Relaxed surfaces of KIr2Ge2 (I4/mmm)

Miller indices refer to the conventional cell with roughly a = 4.1 Å, c = 12.6 Å. A slab's termination, or an adsorbate's site, needn't be the most stable one. Unless it was free, the lattice is the bulk crystal's, which may come from another functional.

A (001) slab (12 Ge, 12 Ir and 6 K atoms), relaxed in r2SCAN:
30
Lattice="5.893 0 0 0 5.893 0 0 0 32.6429" pbc="T T F"
K 0 0 7.936
Ge 2.946 0 9.54
Ge 0 2.946 9.54
Ir 1.483 1.483 10.816
Ir 4.41 1.483 10.816
Ir 1.483 4.41 10.816
Ir 4.41 4.41 10.816
Ge 0 0 12.055
Ge 2.946 2.946 12.101
K 2.946 0 13.541
K 0 2.946 13.542
Ge 0 0 15.035
Ge 2.946 2.946 15.043
Ir 1.473 1.473 16.321
Ir 4.42 1.473 16.321
Ir 1.473 4.42 16.321
Ir 4.42 4.42 16.321
Ge 2.946 0 17.6
Ge 0 2.946 17.608
K 0 0 19.101
K 2.946 2.946 19.102
Ge 2.946 0 20.542
Ge 0 2.946 20.588
Ir 1.483 1.463 21.826
Ir 4.41 1.463 21.826
Ir 1.483 4.43 21.826
Ir 4.41 4.43 21.826
Ge 0 0 23.103
Ge 2.946 2.946 23.102
K 0 2.946 24.707
